Relaxed structures from a DFT study of H2 adsorbed on Ru(10-15) precovered with 2.4 (Cp) per nm²

They can include metastable forms and reference structures, such as a clean host or a free molecule. Learned potentials proposed many of the starting structures, and made any amorphous part.

A slab (C20H22Ru100), relaxed in rev-vdW-DF2 with the first 50 atoms held:
142
Lattice="14.2115 0 0 -6.4626 11.9131 0 0 0 25" pbc="T T F"
Ru 7.378 0.919 6
Ru 6.086 3.301 6
Ru 4.793 5.684 6
Ru 3.501 8.067 6
Ru 2.208 10.449 6
Ru 0.273 0.148 6.134
Ru -1.02 2.53 6.134
Ru -2.312 4.913 6.134
Ru -3.605 7.296 6.134
Ru -4.897 9.678 6.134
Ru 4.793 1.058 6.803
Ru 3.501 3.441 6.803
Ru 2.208 5.824 6.803
Ru 0.916 8.206 6.803
Ru -0.377 10.589 6.803
Ru 11.899 0.287 6.937
Ru 10.607 2.67 6.937
Ru 9.314 5.053 6.937
Ru 8.022 7.435 6.937
Ru 6.729 9.818 6.937
Ru 2.208 1.198 7.607
Ru 0.916 3.581 7.607
Ru -0.377 5.963 7.607
Ru -1.669 8.346 7.607
Ru -2.962 10.729 7.607
Ru 9.314 0.427 7.741
Ru 8.022 2.81 7.741
Ru 6.729 5.192 7.741
Ru 5.437 7.575 7.741
Ru 4.144 9.957 7.741
Ru -0.377 1.338 8.411
Ru -1.669 3.72 8.411
Ru -2.962 6.103 8.411
Ru -4.254 8.485 8.411
Ru -5.547 10.868 8.411
Ru 6.729 0.567 8.544
Ru 5.437 2.949 8.544
Ru 4.144 5.332 8.544
Ru 2.852 7.714 8.544
Ru 1.559 10.097 8.544
Ru 11.25 1.477 9.214
Ru 9.957 3.86 9.214
Ru 8.665 6.242 9.214
Ru 7.372 8.625 9.214
Ru 6.08 11.008 9.214
Ru 4.144 0.706 9.348
Ru 2.852 3.089 9.348
Ru 1.559 5.471 9.348
Ru 0.267 7.854 9.348
Ru -1.026 10.237 9.348
Ru 8.67 1.619 10.021
Ru 7.377 4.005 10.003
Ru 6.082 6.381 10.015
Ru 4.795 8.769 10.003
Ru 3.502 11.154 10.015
Ru 1.568 0.85 10.123
Ru 0.273 3.232 10.122
Ru -1.015 5.618 10.129
Ru -2.305 7.997 10.125
Ru -3.593 10.379 10.136
Ru 6.084 1.761 10.783
Ru 4.792 4.143 10.778
Ru 3.495 6.526 10.777
Ru 2.201 8.916 10.773
Ru 0.896 11.283 10.812
Ru 13.178 0.983 10.922
Ru 11.874 3.368 10.945
Ru 10.597 5.754 10.934
Ru 9.307 8.129 10.936
Ru 8.013 10.51 10.92
Ru 3.469 1.89 11.637
Ru 2.167 4.252 11.609
Ru 0.89 6.653 11.637
Ru -0.399 9.039 11.636
Ru -1.688 11.42 11.621
Ru 10.572 1.106 11.731
Ru 9.287 3.498 11.717
Ru 7.998 5.891 11.694
Ru 6.704 8.265 11.703
Ru 5.409 10.641 11.729
Ru -0.42 4.422 12.317
Ru -1.677 6.791 12.318
Ru -2.985 9.165 12.323
Ru -4.271 11.534 12.319
Ru 0.879 2.028 12.377
Ru 4.081 8.429 12.448
Ru 7.999 1.267 12.464
Ru 6.706 3.594 12.456
Ru 2.834 10.769 12.459
Ru 5.422 6.043 12.551
Ru 12.595 2.184 13.127
Ru 10.028 6.961 13.132
Ru 8.698 9.337 13.11
Ru 7.426 11.72 13.106
Ru 5.44 1.484 13.232
Ru 4.164 3.796 13.242
Ru 11.3 4.607 13.16
Ru 2.836 6.193 13.234
Ru 1.616 8.558 13.198
Ru 0.31 10.944 13.436
C 0.905 2.018 14.608
C 5.891 5.56 14.738
C 5.211 6.816 14.727
H 1.815 2.578 14.849
H 6.968 5.458 14.847
H 5.714 7.781 14.813
H 8.246 9.24 14.77
H -5.039 9.46 14.761
C 0.83 0.572 14.888
C -0.432 2.559 14.946
H -2.28 10.502 14.922
C 5.787 0.164 15.143
H 8.783 4.248 15.067
C 4.935 4.5 15.109
C 9.638 4.921 15.098
C 3.802 6.592 15.1
C -1.234 10.74 15.104
H -4.752 11.882 15.109
C -2.402 5.669 15.183
C 9.568 6.365 15.167
C -3.282 6.847 15.172
C 13.703 0.233 15.272
H 5.186 1.088 15.331
C 12.918 1.46 15.28
H -0.571 3.585 15.285
C 10.989 4.494 15.291
C 3.636 5.153 15.255
C 7.199 0.019 15.435
H -1.34 5.719 15.422
H -0.306 8.728 15.425
C -0.19 9.809 15.36
H 8.685 6.916 15.486
H -2.963 7.827 15.524
H 7.901 0.837 15.575
H 11.289 3.514 15.65
C 1.029 10.543 15.562
H 5.24 3.653 15.73
H 3.239 7.325 15.683
H 11.947 1.526 15.772
H 2.8 4.704 15.792
H 2 10.122 15.812
H 6.934 11.229 15.776

A slab (C20H22Ru100), relaxed in rev-vdW-DF2 with the first 50 atoms held:
142
Lattice="14.2115 0 0 -6.4626 11.9131 0 0 0 25" pbc="T T F"
Ru 7.378 0.919 6
Ru 6.086 3.301 6
Ru 4.793 5.684 6
Ru 3.501 8.067 6
Ru 2.208 10.449 6
Ru 0.273 0.148 6.134
Ru -1.02 2.53 6.134
Ru -2.312 4.913 6.134
Ru -3.605 7.296 6.134
Ru -4.897 9.678 6.134
Ru 4.793 1.058 6.803
Ru 3.501 3.441 6.803
Ru 2.208 5.824 6.803
Ru 0.916 8.206 6.803
Ru -0.377 10.589 6.803
Ru 11.899 0.287 6.937
Ru 10.607 2.67 6.937
Ru 9.314 5.053 6.937
Ru 8.022 7.435 6.937
Ru 6.729 9.818 6.937
Ru 2.208 1.198 7.607
Ru 0.916 3.581 7.607
Ru -0.377 5.963 7.607
Ru -1.669 8.346 7.607
Ru -2.962 10.729 7.607
Ru 9.314 0.427 7.741
Ru 8.022 2.81 7.741
Ru 6.729 5.192 7.741
Ru 5.437 7.575 7.741
Ru 4.144 9.957 7.741
Ru -0.377 1.338 8.411
Ru -1.669 3.72 8.411
Ru -2.962 6.103 8.411
Ru -4.254 8.485 8.411
Ru -5.547 10.868 8.411
Ru 6.729 0.567 8.544
Ru 5.437 2.949 8.544
Ru 4.144 5.332 8.544
Ru 2.852 7.714 8.544
Ru 1.559 10.097 8.544
Ru 11.25 1.477 9.214
Ru 9.957 3.86 9.214
Ru 8.665 6.242 9.214
Ru 7.372 8.625 9.214
Ru 6.08 11.008 9.214
Ru 4.144 0.706 9.348
Ru 2.852 3.089 9.348
Ru 1.559 5.471 9.348
Ru 0.267 7.854 9.348
Ru -1.026 10.237 9.348
Ru 8.674 1.619 10.005
Ru 7.378 4.005 10.004
Ru 6.083 6.38 10.013
Ru 4.789 8.769 10.002
Ru 3.499 11.153 10.015
Ru 1.573 0.849 10.122
Ru 0.278 3.234 10.124
Ru -1.01 5.62 10.132
Ru -2.311 7.996 10.125
Ru -3.594 10.376 10.135
Ru 6.081 1.761 10.784
Ru 4.795 4.146 10.782
Ru 3.495 6.527 10.769
Ru 2.203 8.908 10.793
Ru 0.911 11.294 10.773
Ru 13.182 0.985 10.92
Ru 11.878 3.368 10.942
Ru 10.596 5.75 10.937
Ru 9.306 8.123 10.939
Ru 8.011 10.509 10.921
Ru 3.479 1.885 11.649
Ru 2.177 4.254 11.621
Ru 0.892 6.651 11.644
Ru -0.426 9.016 11.615
Ru -1.693 11.416 11.638
Ru 10.592 1.118 11.71
Ru 9.294 3.494 11.714
Ru 7.996 5.889 11.696
Ru 6.696 8.265 11.707
Ru 5.415 10.639 11.711
Ru -0.423 4.42 12.32
Ru -1.682 6.792 12.32
Ru -2.988 9.166 12.332
Ru -4.274 11.53 12.323
Ru 0.885 2.027 12.377
Ru 4.12 8.396 12.443
Ru 7.975 1.279 12.451
Ru 6.711 3.595 12.451
Ru 5.414 6.02 12.54
Ru 2.842 10.806 12.548
Ru 12.594 2.181 13.124
Ru 10.025 6.961 13.139
Ru 8.689 9.334 13.109
Ru 7.422 11.721 13.106
Ru 5.474 1.416 13.208
Ru 11.302 4.604 13.157
Ru 2.83 6.124 13.228
Ru 0.254 10.95 13.232
Ru 4.204 3.757 13.272
Ru 1.568 8.569 13.252
C 0.881 2.007 14.613
C 5.931 5.717 14.7
C 3.337 10.425 14.72
C 2.593 11.644 14.721
H 9.508 0.722 14.794
H 6.996 5.918 14.792
C 4.928 6.739 14.794
H 8.26 9.263 14.782
H -5.033 9.479 14.756
H 4.422 10.381 14.832
C 0.799 0.562 14.893
H 1.791 2.563 14.855
H 5.163 7.802 14.892
C -0.454 2.555 14.95
C 5.303 4.436 15.081
H 8.751 4.365 15.145
C 9.633 5.003 15.149
C 2.427 9.321 15.087
C 1.202 11.354 15.104
H -4.783 11.872 15.12
C -2.375 5.67 15.155
C 3.661 6.134 15.2
C 9.62 6.444 15.21
C -3.216 6.878 15.155
C 13.668 0.228 15.271
C 12.888 1.46 15.279
H -0.587 3.58 15.294
C 10.975 4.525 15.289
C 3.914 4.7 15.333
C 1.106 9.91 15.26
H -1.311 5.692 15.385
H 5.864 3.612 15.522
H 8.77 7.034 15.547
H -2.848 7.855 15.463
H 7.064 0.147 15.682
H 11.248 3.539 15.653
H 2.774 8.498 15.712
H 11.924 1.535 15.785
H 2.934 6.64 15.838
H 0.296 9.419 15.801
H 6.899 11.23 15.786
H 3.246 4.035 15.883

A slab (C20H22Ru100), relaxed in rev-vdW-DF2 with the first 50 atoms held:
142
Lattice="14.2115 0 0 -6.4626 11.9131 0 0 0 25" pbc="T T F"
Ru 7.378 0.919 6
Ru 6.086 3.301 6
Ru 4.793 5.684 6
Ru 3.501 8.067 6
Ru 2.208 10.449 6
Ru 0.273 0.148 6.134
Ru -1.02 2.53 6.134
Ru -2.312 4.913 6.134
Ru -3.605 7.296 6.134
Ru -4.897 9.678 6.134
Ru 4.793 1.058 6.803
Ru 3.501 3.441 6.803
Ru 2.208 5.824 6.803
Ru 0.916 8.206 6.803
Ru -0.377 10.589 6.803
Ru 11.899 0.287 6.937
Ru 10.607 2.67 6.937
Ru 9.314 5.053 6.937
Ru 8.022 7.435 6.937
Ru 6.729 9.818 6.937
Ru 2.208 1.198 7.607
Ru 0.916 3.581 7.607
Ru -0.377 5.963 7.607
Ru -1.669 8.346 7.607
Ru -2.962 10.729 7.607
Ru 9.314 0.427 7.741
Ru 8.022 2.81 7.741
Ru 6.729 5.192 7.741
Ru 5.437 7.575 7.741
Ru 4.144 9.957 7.741
Ru -0.377 1.338 8.411
Ru -1.669 3.72 8.411
Ru -2.962 6.103 8.411
Ru -4.254 8.485 8.411
Ru -5.547 10.868 8.411
Ru 6.729 0.567 8.544
Ru 5.437 2.949 8.544
Ru 4.144 5.332 8.544
Ru 2.852 7.714 8.544
Ru 1.559 10.097 8.544
Ru 11.25 1.477 9.214
Ru 9.957 3.86 9.214
Ru 8.665 6.242 9.214
Ru 7.372 8.625 9.214
Ru 6.08 11.008 9.214
Ru 4.144 0.706 9.348
Ru 2.852 3.089 9.348
Ru 1.559 5.471 9.348
Ru 0.267 7.854 9.348
Ru -1.026 10.237 9.348
Ru 8.668 1.622 10.017
Ru 7.379 4.001 10.004
Ru 6.084 6.386 10
Ru 4.79 8.765 10.014
Ru 3.503 11.151 10.007
Ru 1.571 0.854 10.122
Ru 0.277 3.233 10.125
Ru -1.018 5.619 10.128
Ru -2.306 8.003 10.128
Ru -3.593 10.376 10.135
Ru 6.087 1.76 10.781
Ru 4.79 4.143 10.784
Ru 3.498 6.519 10.773
Ru 2.203 8.906 10.791
Ru 0.919 11.287 10.767
Ru 13.182 0.986 10.923
Ru 11.873 3.368 10.94
Ru 10.594 5.751 10.939
Ru 9.307 8.128 10.941
Ru 8.01 10.513 10.922
Ru 2.185 4.266 11.639
Ru 0.865 6.641 11.611
Ru -0.405 9.033 11.647
Ru -1.705 11.415 11.622
Ru 10.587 1.109 11.714
Ru 3.476 1.889 11.652
Ru 9.296 3.501 11.7
Ru 7.984 5.891 11.709
Ru 6.705 8.263 11.701
Ru 5.407 10.653 11.713
Ru -0.432 4.424 12.32
Ru -1.683 6.794 12.318
Ru -2.989 9.169 12.336
Ru -4.266 11.54 12.318
Ru 0.879 2.032 12.383
Ru 5.42 5.99 12.45
Ru 2.818 10.784 12.448
Ru 7.99 1.255 12.528
Ru 6.672 3.661 12.453
Ru 4.142 8.407 12.549
Ru 12.58 2.183 13.125
Ru 10.013 6.972 13.144
Ru 8.695 9.355 13.109
Ru 7.424 11.732 13.113
Ru 4.18 3.82 13.209
Ru 11.295 4.618 13.153
Ru 2.857 6.148 13.231
Ru 0.216 10.938 13.23
Ru 5.436 1.465 13.279
Ru 1.57 8.547 13.251
C 0.854 2.045 14.621
C 8.084 1.75 14.694
C 4.704 7.751 14.721
C 4.069 9.03 14.724
H -5.015 9.555 14.744
C 8.292 0.332 14.819
H 8.893 2.471 14.796
H 5.784 7.61 14.799
H 8.267 9.369 14.782
H 4.612 9.97 14.839
C 0.77 0.6 14.905
H 1.763 2.607 14.866
H 2.821 11.793 14.912
C -0.481 2.593 14.954
C 6.683 2.021 15.073
H 8.522 4.624 15.092
C 9.47 5.158 15.128
C 3.717 6.728 15.102
C 2.649 8.849 15.093
H -4.814 11.911 15.14
C 10.768 4.551 15.246
C -2.483 5.626 15.173
C 9.584 6.581 15.237
C -3.224 6.897 15.179
C 0.591 11.609 15.236
C 13.636 0.268 15.276
C 12.858 1.503 15.285
H -0.62 3.62 15.288
C 2.444 7.416 15.261
C 6.059 0.761 15.354
H 6.35 2.979 15.47
H -1.435 5.56 15.462
H 8.77 7.236 15.538
H -2.775 7.846 15.469
H 10.947 3.543 15.615
H 3.996 5.844 15.68
H 2.135 9.577 15.721
H 11.894 1.585 15.79
H 1.598 6.992 15.801
H 0.546 10.705 15.847
H 6.864 11.271 15.791
H 5.118 0.637 15.893

A slab (C20H22Ru100), relaxed in rev-vdW-DF2 with the first 50 atoms held:
142
Lattice="14.2115 0 0 -6.4626 11.9131 0 0 0 25" pbc="T T F"
Ru 7.378 0.919 6
Ru 6.086 3.301 6
Ru 4.793 5.684 6
Ru 3.501 8.067 6
Ru 2.208 10.449 6
Ru 0.273 0.148 6.134
Ru -1.02 2.53 6.134
Ru -2.312 4.913 6.134
Ru -3.605 7.296 6.134
Ru -4.897 9.678 6.134
Ru 4.793 1.058 6.803
Ru 3.501 3.441 6.803
Ru 2.208 5.824 6.803
Ru 0.916 8.206 6.803
Ru -0.377 10.589 6.803
Ru 11.899 0.287 6.937
Ru 10.607 2.67 6.937
Ru 9.314 5.053 6.937
Ru 8.022 7.435 6.937
Ru 6.729 9.818 6.937
Ru 2.208 1.198 7.607
Ru 0.916 3.581 7.607
Ru -0.377 5.963 7.607
Ru -1.669 8.346 7.607
Ru -2.962 10.729 7.607
Ru 9.314 0.427 7.741
Ru 8.022 2.81 7.741
Ru 6.729 5.192 7.741
Ru 5.437 7.575 7.741
Ru 4.144 9.957 7.741
Ru -0.377 1.338 8.411
Ru -1.669 3.72 8.411
Ru -2.962 6.103 8.411
Ru -4.254 8.485 8.411
Ru -5.547 10.868 8.411
Ru 6.729 0.567 8.544
Ru 5.437 2.949 8.544
Ru 4.144 5.332 8.544
Ru 2.852 7.714 8.544
Ru 1.559 10.097 8.544
Ru 11.25 1.477 9.214
Ru 9.957 3.86 9.214
Ru 8.665 6.242 9.214
Ru 7.372 8.625 9.214
Ru 6.08 11.008 9.214
Ru 4.144 0.706 9.348
Ru 2.852 3.089 9.348
Ru 1.559 5.471 9.348
Ru 0.267 7.854 9.348
Ru -1.026 10.237 9.348
Ru 8.673 1.621 10.007
Ru 7.375 4.005 10.018
Ru 6.087 6.384 10.004
Ru 4.792 8.769 10
Ru 3.497 11.148 10.014
Ru 1.577 0.846 10.135
Ru 0.278 3.237 10.122
Ru -1.016 5.616 10.125
Ru -2.31 8.002 10.128
Ru -3.599 10.386 10.127
Ru 6.089 1.757 10.768
Ru 4.794 4.143 10.782
Ru 3.498 6.526 10.783
Ru 2.206 8.902 10.772
Ru 0.911 11.29 10.792
Ru 13.18 0.983 10.922
Ru 11.89 3.368 10.923
Ru 10.581 5.751 10.94
Ru 9.302 8.133 10.939
Ru 8.014 10.511 10.941
Ru 3.464 1.885 11.62
Ru 0.893 6.649 11.639
Ru -0.427 9.025 11.612
Ru -1.696 11.415 11.646
Ru 10.577 1.123 11.712
Ru 9.295 3.493 11.714
Ru 2.183 4.273 11.652
Ru 8.004 5.884 11.7
Ru 6.692 8.274 11.709
Ru 5.413 10.646 11.701
Ru 0.903 2.01 12.317
Ru -1.724 6.807 12.319
Ru -2.975 9.177 12.318
Ru -4.281 11.553 12.335
Ru 7.989 1.255 12.448
Ru -0.413 4.415 12.383
Ru 6.7 3.639 12.533
Ru 5.38 6.044 12.453
Ru 4.127 8.374 12.45
Ru 2.85 10.789 12.547
Ru 12.593 2.203 13.113
Ru 11.288 4.567 13.125
Ru 8.722 9.358 13.146
Ru 7.403 11.74 13.109
Ru 5.385 1.409 13.228
Ru 2.888 6.202 13.209
Ru 10.004 7.004 13.152
Ru 1.563 8.531 13.23
Ru 4.143 3.849 13.277
Ru 0.28 10.932 13.252
C -0.441 4.426 14.621
H 0.153 0.036 14.742
C 6.773 4.163 14.698
C 3.416 10.123 14.719
C 2.791 11.408 14.72
H 9.804 0.43 14.835
C 7.016 2.751 14.812
H 7.563 4.905 14.798
H 4.494 9.973 14.796
H 6.971 11.767 14.781
H 8.018 2.322 14.904
C -0.534 2.982 14.909
H 0.471 4.983 14.868
C -1.773 4.982 14.952
H 0.341 2.377 15.149
C 5.365 4.399 15.075
H 7.219 7.057 15.105
C 8.176 7.576 15.136
C 2.42 9.108 15.102
C 1.37 11.238 15.09
C 5.791 2.082 15.223
C 9.467 6.949 15.242
C -3.769 8.01 15.167
C 8.312 8.995 15.248
C -4.492 9.291 15.175
C 12.33 2.659 15.276
C 4.771 3.122 15.346
C 11.559 3.898 15.284
H -1.906 6.011 15.283
C 1.153 9.807 15.26
H 5.013 5.345 15.489
H -2.723 7.931 15.457
H -4.028 10.235 15.455
H 9.632 5.939 15.614
H 7.511 9.664 15.554
H 7.326 0.059 15.717
H 2.692 8.223 15.682
H 5.771 1.182 15.842
H 12.013 1.75 15.791
H 10.596 3.988 15.79
H 0.304 9.391 15.802
H 3.833 2.971 15.883

A slab (C20H22Ru100), relaxed in rev-vdW-DF2 with the first 50 atoms held:
142
Lattice="14.2115 0 0 -6.4626 11.9131 0 0 0 25" pbc="T T F"
Ru 7.378 0.919 6
Ru 6.086 3.301 6
Ru 4.793 5.684 6
Ru 3.501 8.067 6
Ru 2.208 10.449 6
Ru 0.273 0.148 6.134
Ru -1.02 2.53 6.134
Ru -2.312 4.913 6.134
Ru -3.605 7.296 6.134
Ru -4.897 9.678 6.134
Ru 4.793 1.058 6.803
Ru 3.501 3.441 6.803
Ru 2.208 5.824 6.803
Ru 0.916 8.206 6.803
Ru -0.377 10.589 6.803
Ru 11.899 0.287 6.937
Ru 10.607 2.67 6.937
Ru 9.314 5.053 6.937
Ru 8.022 7.435 6.937
Ru 6.729 9.818 6.937
Ru 2.208 1.198 7.607
Ru 0.916 3.581 7.607
Ru -0.377 5.963 7.607
Ru -1.669 8.346 7.607
Ru -2.962 10.729 7.607
Ru 9.314 0.427 7.741
Ru 8.022 2.81 7.741
Ru 6.729 5.192 7.741
Ru 5.437 7.575 7.741
Ru 4.144 9.957 7.741
Ru -0.377 1.338 8.411
Ru -1.669 3.72 8.411
Ru -2.962 6.103 8.411
Ru -4.254 8.485 8.411
Ru -5.547 10.868 8.411
Ru 6.729 0.567 8.544
Ru 5.437 2.949 8.544
Ru 4.144 5.332 8.544
Ru 2.852 7.714 8.544
Ru 1.559 10.097 8.544
Ru 11.25 1.477 9.214
Ru 9.957 3.86 9.214
Ru 8.665 6.242 9.214
Ru 7.372 8.625 9.214
Ru 6.08 11.008 9.214
Ru 4.144 0.706 9.348
Ru 2.852 3.089 9.348
Ru 1.559 5.471 9.348
Ru 0.267 7.854 9.348
Ru -1.026 10.237 9.348
Ru 8.668 1.623 10.024
Ru 7.384 4.001 10.009
Ru 6.083 6.388 10
Ru 4.79 8.763 10.016
Ru 3.496 11.148 10.005
Ru 1.565 0.848 10.132
Ru 0.278 3.226 10.116
Ru -1.017 5.619 10.127
Ru -2.305 7.996 10.119
Ru -3.6 10.382 10.133
Ru 6.087 1.76 10.781
Ru 4.787 4.143 10.784
Ru 3.498 6.519 10.773
Ru 2.204 8.909 10.791
Ru 0.914 11.287 10.774
Ru 13.165 0.985 10.909
Ru 11.873 3.362 10.922
Ru 9.305 8.133 10.931
Ru 8.004 10.503 10.931
Ru 10.585 5.756 10.95
Ru 3.465 1.895 11.647
Ru 2.184 4.258 11.639
Ru 0.861 6.639 11.611
Ru -0.403 9.027 11.648
Ru -1.716 11.411 11.617
Ru 10.584 1.104 11.731
Ru 9.295 3.51 11.724
Ru 7.99 5.879 11.721
Ru 6.709 8.268 11.698
Ru 5.406 10.652 11.724
Ru -0.426 4.428 12.308
Ru -1.693 6.76 12.33
Ru -2.968 9.174 12.319
Ru -4.274 11.537 12.32
Ru 0.865 2.016 12.438
Ru 6.678 3.662 12.449
Ru 7.993 1.26 12.55
Ru 5.418 5.99 12.451
Ru 2.817 10.786 12.452
Ru 4.139 8.408 12.551
Ru 12.504 2.189 13.106
Ru 11.304 4.578 13.075
Ru 8.742 9.318 13.128
Ru 7.337 11.69 13.098
Ru 4.182 3.821 13.208
Ru 2.853 6.145 13.229
Ru 10.014 6.966 13.161
Ru 1.566 8.547 13.25
Ru 0.21 10.945 13.228
Ru 5.42 1.467 13.265
C 1.223 1.415 14.697
C 7.999 1.889 14.71
C 0.598 2.694 14.686
C 4.695 7.753 14.716
C 4.061 9.034 14.724
C 8.328 0.497 14.804
H 2.3 1.263 14.79
H 8.733 2.691 14.805
H 1.133 3.641 14.769
H 5.771 7.609 14.801
H 4.602 9.974 14.844
H 9.35 0.125 14.909
C 0.216 0.394 15.035
C -0.825 2.524 15.027
C 6.576 2.038 15.077
H 7.734 6.425 15.13
C 3.708 6.729 15.098
C 8.551 7.144 15.101
C -3.546 8.033 15.133
C 8.386 8.596 15.139
C 2.642 8.851 15.092
C -4.494 9.159 15.125
C 13.16 1.099 15.176
C 0.674 11.656 15.195
C 6.057 0.721 15.324
C 9.928 6.813 15.309
C 2.435 7.418 15.254
H -2.477 8.144 15.311
H 6.177 2.952 15.515
H 7.487 9.082 15.523
H -4.21 10.149 15.484
H -1.386 3.284 15.575
H -0.864 5.935 15.577
H -5.999 11.431 15.639
H 12.289 0.673 15.674
H 3.987 5.848 15.68
H 10.318 5.859 15.663
H 2.13 9.578 15.723
H 1.586 6.993 15.79
H 0.712 10.775 15.839
H 5.133 0.509 15.864
H -0.842 5.946 16.333

A slab (C20H22Ru100), relaxed in rev-vdW-DF2 with the first 50 atoms held:
142
Lattice="14.2115 0 0 -6.4626 11.9131 0 0 0 25" pbc="T T F"
Ru 7.378 0.919 6
Ru 6.086 3.302 6
Ru 4.793 5.684 6
Ru 3.501 8.067 6
Ru 2.208 10.449 6
Ru 0.273 0.148 6.134
Ru -1.02 2.53 6.134
Ru -2.312 4.913 6.134
Ru -3.605 7.296 6.134
Ru -4.897 9.678 6.134
Ru 4.793 1.058 6.804
Ru 3.501 3.441 6.804
Ru 2.208 5.824 6.804
Ru 0.916 8.206 6.804
Ru -0.377 10.589 6.804
Ru 11.899 0.288 6.937
Ru 10.607 2.67 6.937
Ru 9.314 5.053 6.937
Ru 8.022 7.435 6.937
Ru 6.729 9.818 6.937
Ru 2.208 1.198 7.607
Ru 0.916 3.581 7.607
Ru -0.377 5.963 7.607
Ru -1.669 8.346 7.607
Ru -2.962 10.728 7.607
Ru 9.314 0.427 7.741
Ru 8.022 2.81 7.741
Ru 6.729 5.192 7.741
Ru 5.437 7.575 7.741
Ru 4.144 9.958 7.741
Ru -0.377 1.338 8.41
Ru -1.669 3.72 8.41
Ru -2.962 6.103 8.41
Ru -4.254 8.485 8.41
Ru -5.547 10.868 8.41
Ru 6.729 0.567 8.544
Ru 5.437 2.949 8.544
Ru 4.144 5.332 8.544
Ru 2.852 7.714 8.544
Ru 1.559 10.097 8.544
Ru 11.25 1.477 9.214
Ru 9.957 3.86 9.214
Ru 8.665 6.242 9.214
Ru 7.372 8.625 9.214
Ru 6.08 11.008 9.214
Ru 4.144 0.706 9.348
Ru 2.852 3.089 9.348
Ru 1.559 5.471 9.348
Ru 0.267 7.854 9.348
Ru -1.026 10.237 9.348
Ru 8.666 1.619 10.005
Ru 7.373 4.003 10.016
Ru 6.086 6.382 10
Ru 4.794 8.774 10.008
Ru 3.502 11.146 10.024
Ru 1.57 0.848 10.127
Ru 0.271 3.238 10.117
Ru -1.019 5.615 10.131
Ru -2.307 7.999 10.134
Ru -3.601 10.385 10.119
Ru 6.083 1.758 10.791
Ru 4.786 4.144 10.773
Ru 3.496 6.523 10.784
Ru 2.209 8.911 10.781
Ru 0.911 11.293 10.772
Ru 13.17 0.972 10.922
Ru 11.881 3.352 10.908
Ru 10.584 5.749 10.931
Ru 9.307 8.132 10.932
Ru 8.009 10.499 10.951
Ru 3.448 1.869 11.61
Ru 2.176 4.276 11.639
Ru 0.892 6.638 11.647
Ru -0.417 9.02 11.618
Ru -1.701 11.418 11.648
Ru 10.573 1.124 11.732
Ru 9.291 3.49 11.724
Ru 8.003 5.884 11.698
Ru 6.699 8.259 11.72
Ru 5.425 10.643 11.724
Ru 0.894 1.996 12.307
Ru -1.71 6.809 12.321
Ru -2.976 9.19 12.318
Ru -4.307 11.574 12.331
Ru -0.425 4.395 12.436
Ru 4.126 8.368 12.449
Ru 7.991 1.246 12.451
Ru 5.389 6.041 12.451
Ru 2.828 10.779 12.547
Ru 6.719 3.651 12.551
Ru 12.531 2.143 13.106
Ru 11.212 4.543 13.097
Ru 9.991 7.014 13.13
Ru 7.415 11.747 13.075
Ru 5.434 1.415 13.25
Ru 4.122 3.804 13.229
Ru 2.9 6.186 13.208
Ru 8.712 9.36 13.159
Ru 0.243 10.885 13.229
Ru 1.603 8.506 13.267
C 7.202 3.239 14.724
C -0.001 3.812 14.683
C 6.47 4.467 14.718
C -0.738 5.029 14.693
C 3.355 10.457 14.708
H 8.286 3.184 14.843
H 1.085 3.749 14.763
H 6.934 5.449 14.805
H -0.283 6.018 14.778
H 4.423 10.652 14.803
C 2.351 11.477 14.807
H 9.043 0.627 14.912
C -0.914 2.707 15.026
C -2.141 4.736 15.035
C 6.28 2.146 15.093
C 5.075 4.193 15.1
C 9.177 7.104 15.136
H 6.996 7.723 15.105
C -3.844 7.924 15.135
C 8.042 8.024 15.09
C 2.723 9.174 15.075
C -4.283 9.329 15.146
C 11.978 3.288 15.178
C 1.081 10.87 15.201
C 4.964 2.75 15.257
C 1.334 9.434 15.33
C 8.501 9.362 15.306
H -3.616 10.17 15.332
H 9.1 6.083 15.518
H -2.86 7.627 15.498
H 3.286 8.346 15.506
H -0.576 1.823 15.571
H -2.744 5.42 15.636
H 6.614 1.321 15.721
H 11.148 2.788 15.678
H 4.487 4.905 15.685
H 7.901 10.203 15.652
H 4.147 2.267 15.792
H 0.352 11.372 15.841
H 0.664 8.764 15.869
H -0.766 6.818 17.273
H -1.015 7.448 17.598
